Relaxed structures from a DFT study of these cases:
- the reaction C4H10O3P* + H2O → BuPO3H2 + OH* at a full inhibitor layer of butylphosphonic acid (bound by BuPO3H2 + OH* → PC4H10O3* + H2O; 3.4 per nm²) on amorphous SiO2 with 4.1 OH per nm²
- H2O adsorbed on a full inhibitor layer of butylphosphonic acid (bound by BuPO3H2 + OH* → PC4H10O3* + H2O; 3.4 per nm²) on amorphous SiO2 with 4.1 OH per nm²

They can include metastable forms and reference structures, such as a clean host or a free molecule. Learned potentials proposed many of the starting structures, and made any amorphous part.

A slab (C20H59O71P5Si29), relaxed in r2SCAN+rVV10 with the first 34 atoms held:
184
Lattice="12.0481 0 0 -0.1842 12.0409 0 0 0 32.5" pbc="T T F"
H 6.495 8.504 6
H 1.397 2.37 6.221
H 5.891 4.253 6.189
H 11.44 11.547 6.236
O 0.269 11.591 6.618
O 0.771 2.226 6.933
O 8.161 3.645 7.092
H 10.633 4.226 7.212
Si 6.606 3.958 7.436
Si 6.571 8.685 7.449
Si 0.771 0.764 7.654
O 7.192 10.182 7.744
H 2.94 4.14 7.884
Si 9.444 3.98 8.027
O 5.941 2.668 8.148
O 7.549 7.546 8.092
O 5.076 8.57 8.086
O 2.237 0.405 8.21
O 6.488 5.182 8.481
O 9.145 0.083 8.704
O 11.695 0.874 8.784
O 9.067 5.368 8.81
O 3.884 10.753 8.875
O 9.703 2.679 8.951
Si 7.654 6.183 8.968
Si 7.948 10.878 9.001
Si 3.326 0.06 9.347
Si 10.2 1.178 9.301
Si 4.285 9.267 9.312
O 8.806 9.659 9.647
O 2.968 8.441 9.835
O 6.863 11.426 10.101
O 5.329 9.28 10.562
O 2.308 11.819 10.685
Si 2.994 4.297 9.332
O 2.994 5.892 9.473
O 4.47 1.165 9.661
Si 5.354 2.521 9.662
O 4.363 3.745 9.988
O 1.78 3.609 10.159
O 7.315 6.471 10.514
Si 2.853 7.028 10.58
O 6.518 2.653 10.794
O 10.315 1.086 10.901
Si 9.214 9.486 11.21
O 1.41 6.817 11.298
O 10.698 10.031 11.451
O 11.717 3.248 11.568
O 4.146 7.028 11.577
Si 1.281 3.311 11.676
O 9.041 7.971 11.738
Si 7.108 11.474 11.715
O 9.024 3.162 11.786
Si 10.432 2.337 11.94
Si 7.696 7.086 11.949
Si 4.993 8.393 11.924
Si 7.577 2.453 12.005
Si 2.018 0.307 12.132
O 7.885 0.874 12.069
O 8.208 10.377 12.095
O 1.995 1.942 12.216
O 0.322 11.866 12.308
O 6.454 7.993 12.494
O 1.66 4.589 12.648
Si 1.121 6.127 12.739
Si 11.447 10.635 12.746
O 5.889 11.234 12.764
O 3.988 9.23 12.879
O 8.019 5.9 12.986
O 0.323 9.392 13.225
O 11.629 6.165 13.287
O 2.739 11.601 13.258
O 10.718 1.767 13.401
O 7.033 2.815 13.498
H 4.492 5.544 13.744
O 1.868 7.152 13.774
O 10.43 11.23 13.862
Si 3.352 10.265 13.953
O 5.088 6.192 14.139
Si 1.104 8.503 14.32
Si 5.921 11.31 14.405
Si 10.266 0.659 14.494
Si 8.476 5.598 14.499
O 9.18 4.17 14.641
O 8.722 1.025 14.768
Si 7.365 1.895 14.814
Si 11.223 6.542 14.83
O 6.189 0.785 14.902
O 2.261 9.48 14.884
O 9.608 6.733 14.951
O 7.138 10.393 14.972
O 4.534 10.702 14.953
O -0.069 7.92 15.297
O 7.18 5.809 15.475
H 9.543 3.975 15.56
P 5.6 5.759 15.581
O 11.212 1.008 15.76
O 11.781 5.362 15.792
H 8.79 8.158 15.834
O 5.031 4.47 16.008
H 5.472 8.051 16.119
O 7.298 2.768 16.175
H 3.118 7.146 16.154
H 3.88 3.063 16.329
P 7.977 10.143 16.309
O 9.27 10.847 16.3
O 8.092 8.566 16.379
H 11.543 10.55 16.486
O 3.755 2.142 16.617
C 5.209 7.131 16.651
H 1.175 11.07 16.748
H 2.842 2.027 16.929
O 10.137 3.924 17.042
C 3.734 7.127 17.059
P 11.843 0.743 17.174
P 11.347 4.773 17.221
C 0.165 11.078 17.169
O 0.95 1.688 17.369
H 5.004 1.878 17.431
H 3.63 9.244 17.446
H 5.875 7.064 17.515
H 0.683 3.059 17.614
H 3.501 6.187 17.57
H 5.991 9.915 17.592
H 6.612 11.565 17.583
P 7.214 2.37 17.714
C 6.902 10.516 17.677
O 0.554 4.093 17.791
H 10.242 6.783 17.776
O 5.858 1.64 17.948
C 3.371 8.308 17.956
H 9.794 1.194 18.091
O 8.323 1.486 18.144
H 6.267 4.462 18.131
H -0.084 6.864 18.14
H 2.284 8.326 18.083
H 8.037 4.514 18.199
C 11.075 6.229 18.229
O 10.764 0.916 18.26
H 0.343 9.335 18.39
C 7.154 3.958 18.526
C 0.137 10.401 18.539
H 11.171 10.464 18.945
C 7.605 10.295 19.02
H 8.598 10.754 18.98
H 2.14 10.935 19.104
H 7.754 9.221 19.183
C 4.032 8.249 19.327
H 5.123 8.27 19.258
C 1.133 10.974 19.538
C 10.772 5.935 19.697
H 0.916 12.034 19.703
H 9.94 5.224 19.77
H 3.752 7.332 19.853
H 3.732 9.094 19.948
C 7.084 3.86 20.048
H 9.537 7.665 20.019
H 6.756 11.977 20.027
H 11.637 5.444 20.153
H 5.808 10.509 20.191
C 6.832 10.898 20.186
H 6.272 3.185 20.34
H 5.948 5.671 20.263
H 11.238 7.939 20.314
H 8.009 3.416 20.431
H 7.679 5.897 20.404
C 10.433 7.211 20.46
C 6.858 5.227 20.685
H 1.345 9.171 20.726
C 1.105 10.229 20.865
H 0.115 10.286 21.323
C 7.505 10.606 21.52
H 8.532 10.981 21.526
H 1.825 10.642 21.574
H 7.545 9.529 21.713
C 10.218 6.974 21.947
H 9.413 6.257 22.12
C 6.736 5.157 22.2
H 6.974 11.076 22.349
H 11.122 6.574 22.413
H 5.876 4.55 22.493
H 9.957 7.9 22.463
H 7.624 4.701 22.645
H 6.612 6.147 22.641

A slab (C20H59O71P5Si29), relaxed in r2SCAN+rVV10 with the first 34 atoms held:
184
Lattice="12.0481 0 0 -0.1842 12.0409 0 0 0 32.5" pbc="T T F"
H 6.495 8.504 6
H 1.397 2.37 6.221
H 5.891 4.253 6.189
H 11.44 11.547 6.236
O 0.269 11.591 6.618
O 0.771 2.226 6.933
O 8.161 3.645 7.092
H 10.633 4.226 7.212
Si 6.606 3.958 7.436
Si 6.571 8.685 7.449
Si 0.771 0.764 7.654
O 7.192 10.182 7.744
H 2.94 4.14 7.884
Si 9.444 3.98 8.027
O 5.941 2.668 8.148
O 7.549 7.546 8.092
O 5.076 8.57 8.086
O 2.237 0.405 8.21
O 6.488 5.182 8.481
O 9.145 0.083 8.704
O 11.695 0.874 8.784
O 9.067 5.368 8.81
O 3.884 10.753 8.875
O 9.703 2.679 8.951
Si 7.654 6.183 8.968
Si 7.948 10.878 9.001
Si 3.326 0.06 9.347
Si 10.2 1.178 9.301
Si 4.285 9.267 9.312
O 8.806 9.659 9.647
O 2.968 8.441 9.835
O 6.863 11.426 10.101
O 5.329 9.28 10.562
O 2.308 11.819 10.685
Si 2.995 4.299 9.331
O 3.002 5.896 9.471
O 4.472 1.162 9.659
Si 5.354 2.521 9.663
O 4.363 3.744 9.983
O 1.777 3.617 10.154
O 7.306 6.472 10.516
Si 2.839 7.025 10.579
O 6.519 2.65 10.793
O 10.311 1.085 10.901
Si 9.194 9.487 11.216
O 1.399 6.813 11.293
O 11.708 3.253 11.549
O 10.678 10.024 11.456
O 4.123 7.041 11.589
Si 1.272 3.32 11.67
Si 7.098 11.484 11.716
O 9.022 3.165 11.78
O 9 7.977 11.757
Si 10.431 2.34 11.935
Si 4.96 8.409 11.915
Si 7.577 2.456 12.006
Si 7.679 7.066 11.96
Si 2.005 0.317 12.124
O 7.89 0.876 12.066
O 8.175 10.364 12.098
O 1.978 1.947 12.204
O 0.312 11.863 12.29
O 6.375 7.893 12.547
O 1.644 4.589 12.645
Si 1.13 6.129 12.744
Si 11.437 10.637 12.742
O 5.875 11.253 12.762
O 3.981 9.251 12.882
O 7.996 5.894 13.011
O 0.312 9.394 13.218
O 11.638 6.174 13.295
O 2.728 11.623 13.255
O 10.724 1.774 13.396
O 7.044 2.816 13.499
H 5.411 6.324 13.596
O 1.873 7.175 13.761
O 10.423 11.235 13.855
Si 3.338 10.293 13.955
O 5.043 5.678 14.214
Si 1.1 8.514 14.315
Si 5.915 11.327 14.406
Si 10.273 0.666 14.491
Si 8.49 5.598 14.523
O 9.198 4.173 14.642
O 8.729 1.026 14.763
Si 7.376 1.9 14.817
Si 11.236 6.547 14.837
O 6.194 0.796 14.91
O 9.621 6.741 14.948
O 2.247 9.504 14.875
O 7.126 10.397 14.96
O 4.522 10.726 14.951
O -0.061 7.929 15.302
O 7.216 5.831 15.518
H 9.569 3.966 15.558
P 5.635 5.726 15.683
O 11.227 1.001 15.752
O 11.79 5.37 15.801
H 5.363 8.101 15.774
H 8.802 8.161 15.829
H 3.069 7.148 16.037
O 7.314 2.782 16.169
O 8.082 8.56 16.35
P 7.97 10.138 16.297
O 9.265 10.835 16.289
O 5.168 4.561 16.445
H 3.938 3.185 16.453
C 5.171 7.269 16.459
H 11.549 10.555 16.506
O 3.803 2.238 16.64
H 1.18 11.064 16.797
H 2.894 2.1 16.948
C 3.709 7.24 16.918
O 10.163 3.893 17.023
P 11.851 0.757 17.176
P 11.355 4.764 17.224
H 3.653 9.38 17.215
C 0.161 11.087 17.195
H 5.856 7.397 17.303
O 0.964 1.696 17.361
H 5.035 1.963 17.461
H 3.54 6.34 17.517
H 0.701 3.064 17.616
H 5.979 9.901 17.57
H 6.619 11.549 17.603
P 7.276 2.357 17.706
C 3.324 8.474 17.735
C 6.894 10.493 17.67
O 0.566 4.098 17.799
H 10.161 6.707 17.803
H 2.232 8.537 17.78
H 7.541 4.701 17.856
O 8.329 1.358 18.029
O 5.886 1.726 17.989
H 9.776 1.163 18.06
H 11.888 6.901 18.094
C 11.045 6.215 18.23
O 10.77 0.958 18.251
H 0.322 9.363 18.451
C 7.455 3.907 18.6
C 0.098 10.429 18.575
H 11.12 10.487 18.949
C 7.604 10.227 19.001
H 8.598 10.683 18.968
H 8.422 3.84 19.103
H 5.376 4.21 19.071
H 7.751 9.147 19.127
H 4.967 8.325 19.165
C 3.879 8.437 19.152
H 2.071 11.025 19.178
H 6.539 6.352 19.466
C 6.338 4.22 19.591
C 1.057 11.03 19.594
C 10.821 5.932 19.715
H 3.461 7.595 19.708
H 3.64 9.35 19.7
H 0.989 0.041 19.758
H 10.075 5.14 19.837
H 9.406 7.517 20.035
H 6.766 11.873 20.077
C 6.547 5.58 20.246
H 11.749 5.552 20.152
H 5.821 10.4 20.199
C 6.845 10.789 20.196
H 11.074 7.995 20.269
H 6.287 3.441 20.358
C 10.362 7.183 20.457
H 7.543 5.622 20.701
H 1.295 9.227 20.777
H 4.486 5.803 20.866
C 1.029 10.279 20.917
C 5.487 5.891 21.293
H 0.032 10.311 21.363
C 7.534 10.446 21.509
H 8.557 10.832 21.524
H 1.73 10.705 21.637
H 5.593 6.902 21.691
H 7.59 9.362 21.651
C 10.22 6.962 21.955
H 5.55 5.192 22.13
H 9.502 6.166 22.169
H 11.174 6.673 22.4
H 7.005 10.868 22.365
H 9.876 7.866 22.46

A slab (C20H57O70P5Si29), relaxed in r2SCAN+rVV10 with the first 34 atoms held:
181
Lattice="12.0481 0 0 -0.1842 12.0409 0 0 0 32.5" pbc="T T F"
H 6.495 8.504 6
H 1.397 2.37 6.221
H 5.891 4.253 6.189
H 11.44 11.547 6.236
O 0.269 11.591 6.618
O 0.771 2.226 6.933
O 8.161 3.645 7.092
H 10.633 4.226 7.212
Si 6.606 3.958 7.436
Si 6.571 8.685 7.449
Si 0.771 0.764 7.654
O 7.192 10.182 7.744
H 2.94 4.14 7.884
Si 9.444 3.98 8.027
O 5.941 2.668 8.148
O 7.549 7.546 8.092
O 5.076 8.57 8.086
O 2.237 0.405 8.21
O 6.488 5.182 8.481
O 9.145 0.083 8.704
O 11.695 0.874 8.784
O 9.067 5.368 8.81
O 3.884 10.753 8.875
O 9.703 2.679 8.951
Si 7.654 6.183 8.968
Si 7.948 10.878 9.001
Si 3.326 0.06 9.347
Si 10.2 1.178 9.301
Si 4.285 9.267 9.312
O 8.806 9.659 9.647
O 2.968 8.441 9.835
O 6.863 11.426 10.101
O 5.329 9.28 10.562
O 2.308 11.819 10.685
Si 2.999 4.298 9.334
O 2.986 5.892 9.497
O 4.468 1.165 9.66
Si 5.356 2.52 9.663
O 4.37 3.748 9.983
O 1.788 3.596 10.155
O 7.301 6.477 10.505
Si 2.851 7.034 10.598
O 6.521 2.638 10.791
O 10.321 1.092 10.902
Si 9.202 9.485 11.216
O 1.412 6.831 11.33
O 11.715 3.263 11.546
O 10.678 10.032 11.494
O 4.138 7.04 11.603
Si 1.281 3.308 11.669
O 9.036 7.966 11.731
Si 7.107 11.485 11.713
O 9.021 3.174 11.773
Si 10.431 2.358 11.921
Si 7.689 7.085 11.937
Si 4.995 8.404 11.926
Si 7.579 2.453 12.005
Si 2.001 0.299 12.13
O 7.909 0.875 12.067
O 8.185 10.367 12.098
O 1.972 1.932 12.215
O 0.305 11.856 12.322
O 6.452 7.988 12.491
O 1.657 4.579 12.645
Si 1.13 6.113 12.761
Si 11.424 10.641 12.789
O 5.877 11.271 12.753
O 3.985 9.251 12.866
O 8.009 5.886 12.957
O 11.647 6.147 13.331
O 0.298 9.397 13.282
O 2.711 11.595 13.268
O 10.718 1.808 13.394
O 7.041 2.817 13.492
O 1.887 7.139 13.803
O 10.407 11.261 13.905
Si 3.349 10.266 13.956
H 4.063 6.664 14.311
Si 1.105 8.492 14.348
Si 5.904 11.35 14.393
Si 10.255 0.72 14.488
Si 8.431 5.63 14.487
O 4.948 6.923 14.611
O 9.09 4.195 14.701
O 8.714 1.057 14.799
Si 7.349 1.93 14.836
O 6.168 0.819 14.899
Si 11.203 6.534 14.859
O 9.586 6.758 14.913
O 2.281 9.455 14.894
O 4.527 10.728 14.944
O 7.137 10.443 14.951
O -0.061 7.899 15.326
O 7.115 5.942 15.408
O 4.935 4.554 15.508
H 9.428 4.013 15.643
P 5.559 5.885 15.651
H 8.732 8.157 15.73
O 11.177 1.032 15.781
O 11.69 5.367 15.87
O 7.253 2.802 16.197
H 1.121 11.359 16.199
O 7.995 8.502 16.266
P 7.799 10.062 16.343
H 11.641 10.496 16.394
O 9.067 10.8 16.554
H 4.887 3.441 16.652
C 0.324 11.128 16.911
H 3.232 6.998 17.002
O 9.987 3.95 17.078
H 5.72 7.679 17.141
P 11.713 0.635 17.214
C 5.361 6.653 17.247
P 11.183 4.811 17.292
H 5.655 9.755 17.29
H 3.03 0.34 17.357
O 5.04 2.761 17.369
H 3.524 10.754 17.47
P 6.566 2.489 17.615
H 10.068 6.838 17.643
C 6.575 10.252 17.608
H 6.368 11.329 17.671
H 9.637 11.826 17.676
O 0.553 1.688 17.761
H 0.42 3.089 17.844
C 3.923 6.611 17.762
H 1.313 9.452 17.764
O 0.359 4.139 17.929
H 3.629 5.573 17.945
H 6.03 6.16 17.956
O 10.472 0.392 18.129
O 6.833 1.144 18.145
H 7.414 4.676 18.086
C 0.883 10.392 18.132
C 3.13 11.591 18.055
C 10.81 6.292 18.238
H 11.705 6.919 18.286
C 7.207 3.783 18.682
H 3.946 11.992 18.658
H 3.926 8.492 18.796
H 0.056 10.118 18.794
C 1.955 11.149 18.916
H 8.177 3.422 19.032
C 3.785 7.433 19.039
H 7.104 8.647 18.963
C 7.06 9.743 18.97
H 1.625 7.536 19.075
H 8.083 10.093 19.15
H 1.51 12.022 19.402
H 5.285 4.39 19.46
H 9.536 5.178 19.573
C 10.244 6.009 19.636
C 2.447 7.229 19.727
H 4.599 7.167 19.724
H 2.307 10.491 19.718
C 6.261 4.078 19.848
H 5.128 9.969 19.891
H 2.29 6.177 19.976
H 9.661 6.879 19.956
C 6.17 10.223 20.11
H 6.98 6.07 20.239
H 6.218 11.315 20.151
H 11.944 4.89 20.343
H 6.077 3.154 20.406
H 2.374 7.813 20.647
C 11.304 5.706 20.689
C 6.793 5.144 20.799
H -0.097 6.581 20.801
H 7.765 4.831 21.191
H 6.503 8.522 21.412
C 6.578 9.613 21.443
H 4.862 5.749 21.587
H 7.612 9.866 21.69
H 10.094 4.43 21.956
C 10.684 5.347 22.032
C 5.838 5.418 21.952
H 5.945 9.966 22.258
H 10.02 6.14 22.386
H 5.675 4.515 22.544
H 6.224 6.19 22.621
H 11.448 5.186 22.793

A slab (C16H48O68P4Si29), relaxed in r2SCAN+rVV10 with the first 34 atoms held:
165
Lattice="12.0481 0 0 -0.1842 12.0409 0 0 0 32.5" pbc="T T F"
H 6.495 8.504 6
H 1.397 2.37 6.221
H 5.891 4.253 6.189
H 11.44 11.547 6.236
O 0.269 11.591 6.618
O 0.771 2.226 6.933
O 8.161 3.645 7.092
H 10.633 4.226 7.212
Si 6.606 3.958 7.436
Si 6.571 8.685 7.449
Si 0.771 0.764 7.654
O 7.192 10.182 7.744
H 2.94 4.14 7.884
Si 9.444 3.98 8.027
O 5.941 2.668 8.148
O 7.549 7.546 8.092
O 5.076 8.57 8.086
O 2.237 0.405 8.21
O 6.488 5.182 8.481
O 9.145 0.083 8.704
O 11.695 0.874 8.784
O 9.067 5.368 8.81
O 3.884 10.753 8.875
O 9.703 2.679 8.951
Si 7.654 6.183 8.968
Si 7.948 10.878 9.001
Si 3.326 0.06 9.347
Si 10.2 1.178 9.301
Si 4.285 9.267 9.312
O 8.806 9.659 9.647
O 2.968 8.441 9.835
O 6.863 11.426 10.101
O 5.329 9.28 10.562
O 2.308 11.819 10.685
Si 2.997 4.303 9.336
O 2.976 5.895 9.505
O 4.467 1.167 9.661
Si 5.352 2.523 9.66
O 4.371 3.753 9.981
O 1.792 3.594 10.16
O 7.318 6.462 10.516
Si 2.847 7.037 10.61
O 6.525 2.643 10.78
O 10.329 1.093 10.901
Si 9.222 9.482 11.207
O 1.419 6.831 11.36
O 11.718 3.277 11.549
O 10.711 10.006 11.467
O 4.145 7.043 11.604
Si 1.286 3.317 11.676
O 9.045 7.968 11.723
Si 7.124 11.481 11.711
O 9.027 3.176 11.768
Si 10.438 2.365 11.912
Si 7.698 7.092 11.945
Si 4.997 8.407 11.926
Si 7.583 2.457 11.99
Si 2.008 0.296 12.134
O 7.912 0.879 12.055
O 8.22 10.38 12.091
O 1.959 1.928 12.219
O 0.323 11.825 12.345
O 6.456 7.996 12.486
O 1.668 4.578 12.658
Si 1.148 6.118 12.802
Si 11.443 10.595 12.779
O 5.909 11.248 12.764
O 3.991 9.252 12.873
O 8.022 5.936 13.01
O 0.293 9.354 13.3
O 2.744 11.611 13.261
O 10.733 1.796 13.382
O 11.683 6.153 13.402
O 7.041 2.816 13.476
O 1.936 7.147 13.822
O 10.385 11.218 13.862
Si 3.356 10.274 13.958
Si 10.246 0.672 14.426
H 4.135 6.838 14.434
Si 1.125 8.481 14.382
Si 5.922 11.338 14.401
Si 8.49 5.701 14.533
O 9.11 4.236 14.656
O 5.032 7.056 14.739
O 8.718 1.052 14.759
Si 7.346 1.919 14.805
O 6.163 0.818 14.892
O 2.28 9.488 14.9
O 4.54 10.727 14.947
Si 11.266 6.504 14.97
O 9.646 6.786 14.98
O 7.165 10.467 14.999
O 5.006 4.616 15.437
O 0.009 7.882 15.393
H 9.513 3.851 15.473
O 7.184 6.003 15.485
P 5.627 5.936 15.696
O 11.173 0.858 15.761
O 11.757 5.399 16.011
H 8.812 8.324 15.956
O 7.301 2.795 16.163
H 11.312 4.544 16.209
O 8.043 8.639 16.46
P 7.725 10.184 16.468
O 10.466 3.166 16.622
H 5.044 3.634 16.659
O 8.895 11.035 16.782
H 1.223 2.329 16.87
P 11.001 1.82 17.004
H 3.262 6.08 17.193
H 3.649 7.794 17.165
H 5.547 9.64 17.184
C 5.38 6.517 17.364
O 5.189 3.052 17.47
H 6.032 7.375 17.543
H 5.972 11.339 17.468
H 9.595 0.271 17.624
P 6.678 2.572 17.626
C 3.909 6.843 17.643
C 6.329 10.307 17.56
C 0.594 1.951 17.685
H 0.941 0.941 17.918
O 10.086 1.062 18.008
H 7.656 4.71 17.959
H 5.711 5.711 18.025
O 6.796 1.21 18.162
H 2.63 3.703 18.468
C 7.568 3.808 18.575
H 8.583 3.426 18.712
H 0.176 3.822 18.668
H 3.1 1.292 18.811
C 0.687 2.882 18.898
H 1.475 6.667 18.945
H 1.998 8.35 19.027
C 6.648 10.034 19.028
C 3.617 6.914 19.137
H 6.956 8.99 19.161
C 2.133 3.182 19.294
H 7.491 10.659 19.338
C 2.187 7.347 19.42
H 4.561 9.825 19.509
H 3.805 5.928 19.577
H 4.324 7.602 19.614
C 2.945 1.948 19.669
H 0.156 2.428 19.741
H 5.836 4.318 19.764
H 5.231 11.412 19.841
C 6.906 4.13 19.914
H 7.507 6.191 19.898
C 5.442 10.34 19.91
H 3.937 2.225 20.028
H 2.115 3.881 20.136
H 2.445 1.375 20.455
H 1.975 7.362 20.49
H 6.969 3.257 20.571
C 7.536 5.342 20.592
H 8.596 5.142 20.78
H 5.86 8.857 21.438
C 5.665 9.93 21.358
H 5.784 5.96 21.707
H 6.524 10.453 21.784
C 6.834 5.717 21.889
H 4.796 10.155 21.979
H 7.298 6.584 22.361
H 6.862 4.892 22.605

A molecule (C4H11O3P), relaxed in r2SCAN+rVV10:
19
C4H11O3P
H -1.959 -0.253 -2.532
C 1.166 -2.073 1.512
C 1.036 -0.77 0.737
C -0.322 -0.111 0.952
C -0.488 1.223 0.219
P -0.599 1.089 -1.564
O 0.521 0.512 -2.32
O -1.977 0.292 -1.738
O -0.941 2.594 -1.999
H 1.037 -1.909 2.585
H 0.408 -2.793 1.196
H 2.144 -2.532 1.361
H 1.194 -0.946 -0.33
H 1.823 -0.073 1.048
H -1.119 -0.795 0.646
H -0.468 0.069 2.022
H -1.397 1.74 0.54
H 0.351 1.894 0.429
H -0.411 2.843 -2.763
